Relaxed structures: Ge/Al0.5Ga0.5As0.6875P0.3125 on GaAs(110)

Each layer is strained to the substrate's lattice, and an alloy is one quasirandom cell.

A superlattice of the two layers (Al16As22Ga16Ge64P10), relaxed in r2SCAN:
128
Lattice="7.9917 0 0 0 11.302 0 0 0 31.7122" pbc="T T T"
Ge 2 9.884 0.949
Ge 4 0.006 1.036
Ge 7.989 0.001 1.045
Ge 2.001 4.282 0.958
Ge 5.991 4.291 0.954
Ge 0.004 5.701 0.992
Ge 3.993 5.705 1.008
Ge 5.992 9.886 0.958
Ge 0.004 1.505 2.981
Ge 3.993 1.506 2.977
Ge 1.998 2.931 2.995
Ge 5.995 2.921 2.982
Ge 0.001 7.168 2.971
Ge 3.996 7.169 2.981
Ge 1.999 8.584 3.009
Ge 5.994 8.58 3.014
Ge 0.001 0.094 4.986
Ge 3.996 0.094 4.983
Ge 1.998 4.321 5.001
Ge 5.995 4.32 4.989
Ge 0.001 5.735 4.967
Ge 3.996 5.734 4.971
Ge 1.998 9.982 5.007
Ge 5.995 9.982 5.01
Ge 0 1.502 6.985
Ge 3.997 1.502 6.984
Ge 1.998 2.914 7
Ge 5.995 2.915 6.993
Ge 0 7.15 6.973
Ge 3.997 7.149 6.974
Ge 1.998 8.563 6.996
Ge 5.994 8.565 7.002
Ge 0 0.087 8.98
Ge 3.996 0.087 8.981
Ge 1.998 4.329 8.995
Ge 5.995 4.328 8.991
Ge 0 5.742 8.979
Ge 3.997 5.74 8.975
Ge 1.998 9.975 8.994
Ge 5.994 9.973 9.005
Ge 0.001 1.504 10.97
Ge 3.996 1.506 10.972
Ge 1.997 2.921 10.996
Ge 5.995 2.918 10.993
Ge 0.001 7.148 10.984
Ge 3.995 7.149 10.975
Ge 1.999 8.564 10.994
Ge 5.994 8.561 11.009
Ge 0 0.103 12.967
Ge 3.997 0.109 12.972
Ge 1.998 4.333 13.004
Ge 5.995 4.336 12.995
Ge 3.999 5.75 12.978
Ge 7.99 5.754 12.995
Ge 2.001 9.994 12.982
Ge 5.992 9.996 13
Ge 1.996 2.83 14.946
Ge 5.996 2.847 14.942
Ge 1.993 8.507 14.928
Ge 4.006 1.423 15.028
Ge 7.982 1.424 15.014
Ge 4 7.11 15.007
Ge 7.988 7.103 15.037
Ge 6 8.534 14.976
Ga 3.998 5.622 16.935
As 1.994 4.202 16.981
As 5.997 4.204 16.997
Al 7.989 5.643 17.024
As 1.99 9.831 16.999
P 6.004 9.816 16.984
Al 4.051 11.205 16.972
Al 7.938 11.225 16.962
Ga 2.001 2.738 18.94
Al 1.952 8.326 18.945
Ga 6.034 8.376 18.896
As 4.013 1.336 18.962
As 7.974 1.341 18.963
Ga 5.99 2.791 19.005
As 4.009 6.981 18.963
P 7.974 6.98 18.985
As 1.993 4.203 20.909
P 5.999 4.203 20.924
Ga 7.94 5.607 20.937
As 1.989 9.777 20.907
As 6.002 9.776 20.909
Ga 3.999 11.193 20.918
Al 7.989 11.204 20.925
Ga 4.049 5.58 20.966
Ga 5.997 2.787 22.83
As 4.009 1.337 22.887
As 7.978 1.34 22.884
Al 1.993 2.741 22.868
P 4.009 6.992 22.886
P 7.978 6.995 22.886
Al 1.998 8.307 22.864
Al 5.994 8.346 22.905
As 1.986 4.202 24.815
As 6.003 4.2 24.825
Ga 3.998 5.598 24.806
Al 7.988 5.641 24.84
As 1.992 9.786 24.821
P 6.002 9.779 24.811
Al 4.05 11.162 24.843
Al 7.94 11.177 24.838
Ga 6.036 8.388 26.741
As 4.012 1.337 26.803
As 7.975 1.34 26.811
Ga 1.999 2.752 26.781
Ga 5.991 2.799 26.836
As 4.008 6.996 26.809
P 7.976 6.993 26.8
Al 1.951 8.348 26.797
As 1.989 4.198 28.745
P 6.002 4.194 28.751
Ga 4.047 5.559 28.802
Ga 7.941 5.598 28.753
As 1.987 9.775 28.767
As 6.004 9.768 28.752
Ga 4.001 11.182 28.769
Al 7.988 11.198 28.782
As 4.01 1.377 30.706
As 7.977 1.378 30.723
Al 1.994 2.782 30.731
Ga 5.996 2.848 30.71
P 4.003 6.987 30.721
P 7.984 6.993 30.703
Al 1.999 8.327 30.74
Al 5.992 8.337 30.743
